Relaxed surfaces of Hf2TaN4 (Fd-3m)

Miller indices refer to the conventional cell with roughly a = 9.0 Å. A slab's termination, or an adsorbate's site, needn't be the most stable one. Unless it was free, the lattice is the bulk crystal's, which may come from another functional.

A (100) slab (8 Hf, 16 N and 4 Ta atoms), relaxed in RPBE with the first 14 atoms held:
28
Lattice="6.384 0 0 0 6.384 0 0 0 22.9241" pbc="T T F"
N 1.596 1.63 9.757
N 4.788 1.63 9.806
Hf 0 3.192 9.781
Hf 3.192 3.192 9.781
N 1.596 4.754 9.757
N 4.788 4.754 9.806
Ta 1.596 0 10.91
Hf 4.788 1.596 12.039
N 3.226 3.192 12.014
N 6.35 3.192 12.014
Hf 4.788 4.788 12.039
N 3.226 0 12.063
N 6.35 0 12.063
Ta 1.596 3.192 13.167
N 0.051 0 7.537
N 3.132 0 7.542
Hf 1.595 1.598 7.621
Hf 1.595 4.786 7.621
N 2.954 3.192 7.747
N 0.222 3.192 7.771
Ta 4.785 0 8.555
Hf 0.005 0 14.177
Hf 3.119 0 14.17
N 4.643 1.471 14.369
N 1.384 1.6 14.363
Ta 5.645 3.192 14.353
N 1.384 4.784 14.363
N 4.643 4.913 14.369

A (100) slab (8 Hf, 16 N and 4 Ta atoms), relaxed in RPBE with the first 14 atoms held:
28
Lattice="6.384 0 0 0 6.384 0 0 0 22.9241" pbc="T T F"
N 0.051 0 6.287
N 3.132 0 6.292
Hf 1.595 1.598 6.371
Hf 1.595 4.786 6.371
N 0.222 3.192 6.521
N 2.954 3.192 6.497
Ta 4.785 0 7.305
N 1.596 1.63 8.507
Hf 0 3.192 8.531
Hf 3.192 3.192 8.531
N 1.596 4.754 8.507
N 4.788 1.63 8.556
N 4.788 4.754 8.556
Ta 1.596 0 9.66
N 3.331 3.192 10.735
N 3.205 0 10.843
Hf 4.769 1.592 10.751
Hf 4.769 4.792 10.751
N 6.361 0 10.865
N 0.022 3.192 11.058
Ta 1.823 3.192 12.043
Hf 0.036 0 12.952
Hf 3.144 0 12.95
N 4.702 1.506 13.117
Ta 5.763 3.192 13.134
N 4.702 4.878 13.117
N 1.452 1.587 13.177
N 1.452 4.797 13.177

A (100) slab (8 Hf, 16 N and 4 Ta atoms), relaxed in RPBE with the first 15 atoms held:
28
Lattice="6.384 0 0 0 6.384 0 0 0 22.9241" pbc="T T F"
N 4.643 1.471 7.305
N 1.384 1.6 7.311
Ta 5.645 3.192 7.321
N 1.384 4.784 7.311
N 4.643 4.913 7.305
Hf 0.005 0 7.497
Hf 3.119 0 7.504
Ta 1.596 3.192 8.507
N 3.226 0 9.611
N 6.35 0 9.611
Hf 4.788 1.596 9.636
Hf 4.788 4.788 9.636
N 3.226 3.192 9.66
N 6.35 3.192 9.66
Ta 1.596 0 10.764
N 4.777 1.629 11.844
N 4.777 4.755 11.844
N 1.581 1.616 11.889
N 1.581 4.768 11.889
Hf 3.211 3.192 11.99
Hf 6.318 3.192 12.03
Ta 4.779 0 13.101
N 0.215 3.192 13.995
N 2.95 3.192 13.983
N 0.045 0 14.127
N 3.132 0 14.131
Hf 1.593 1.581 14.058
Hf 1.593 4.803 14.058

A (100) slab with H added as an adsorbate (1 H, 8 Hf, 16 N and 4 Ta atoms), relaxed in RPBE with the first 14 atoms held:
29
Lattice="6.384 0 0 0 6.384 0 0 0 22.9241" pbc="T T F"
N 0.051 0 6.287
N 3.132 0 6.292
Hf 1.595 1.598 6.371
Hf 1.595 4.786 6.371
N 0.222 3.192 6.521
N 2.954 3.192 6.497
Ta 4.785 0 7.305
N 1.596 1.63 8.507
Hf 0 3.192 8.531
Hf 3.192 3.192 8.531
N 1.596 4.754 8.507
N 4.788 1.63 8.556
N 4.788 4.754 8.556
Ta 1.596 0 9.66
Hf 4.736 1.597 10.718
Hf 4.736 4.787 10.718
N 0.003 0 10.829
N 3.186 0 10.906
N 3.36 3.192 10.866
N 6.262 3.192 10.903
Ta 0.091 3.192 12.805
Hf 0.07 0 12.911
Ta 2.967 3.192 12.943
Hf 3.181 0 12.993
N 4.817 1.544 12.977
N 4.817 4.839 12.977
N 1.573 1.633 13.152
N 1.573 4.751 13.152
H 3.494 3.192 14.698

A (100) slab with H added as an adsorbate (1 H, 8 Hf, 16 N and 4 Ta atoms), relaxed in RPBE with the first 15 atoms held:
29
Lattice="6.384 0 0 0 6.384 0 0 0 22.9241" pbc="T T F"
N 4.643 1.471 7.305
N 1.384 1.6 7.311
Ta 5.645 3.192 7.321
N 1.384 4.784 7.311
N 4.643 4.913 7.305
Hf 0.005 0 7.497
Hf 3.119 0 7.504
Ta 1.596 3.192 8.507
N 3.226 0 9.611
N 6.35 0 9.611
Hf 4.788 1.596 9.636
Hf 4.788 4.788 9.636
N 3.226 3.192 9.66
N 6.35 3.192 9.66
Ta 1.596 0 10.764
Hf 3.179 3.192 11.841
N 1.568 1.624 11.902
N 4.739 1.647 11.896
N 4.739 4.737 11.896
N 1.568 4.76 11.902
Hf 6.297 3.192 11.981
Ta 4.763 0 13.112
Hf 1.548 1.551 14.026
N 0.264 3.193 13.983
Hf 1.547 4.834 14.026
N 2.985 3.191 14.125
N 0.039 0.001 14.172
N 3.133 6.383 14.153
H 3.952 3.195 14.464

A (100) slab (8 Hf, 16 N and 4 Ta atoms), relaxed in RPBE with the first 14 atoms held:
28
Lattice="6.384 0 0 0 6.384 0 0 0 22.9241" pbc="T T F"
N 0.051 0 6.287
N 3.132 0 6.292
Hf 1.595 1.598 6.371
Hf 1.595 4.786 6.371
N 0.222 3.192 6.521
N 2.954 3.192 6.497
Ta 4.785 0 7.305
N 1.596 1.63 8.507
Hf 0 3.192 8.531
Hf 3.192 3.192 8.531
N 1.596 4.754 8.507
N 4.788 1.63 8.556
N 4.788 4.754 8.556
Ta 1.596 0 9.66
Hf 4.787 1.579 10.716
Hf 4.787 4.805 10.716
N 0.009 0 10.86
N 3.182 0 10.861
N 3.298 3.192 10.891
N 6.273 3.192 10.897
Ta 0.124 3.192 12.815
Ta 3.063 3.192 12.811
Hf 0.031 0 12.956
Hf 3.158 0 12.956
N 4.786 1.604 13.043
N 4.786 4.78 13.042
N 1.594 1.629 13.166
N 1.594 4.754 13.166
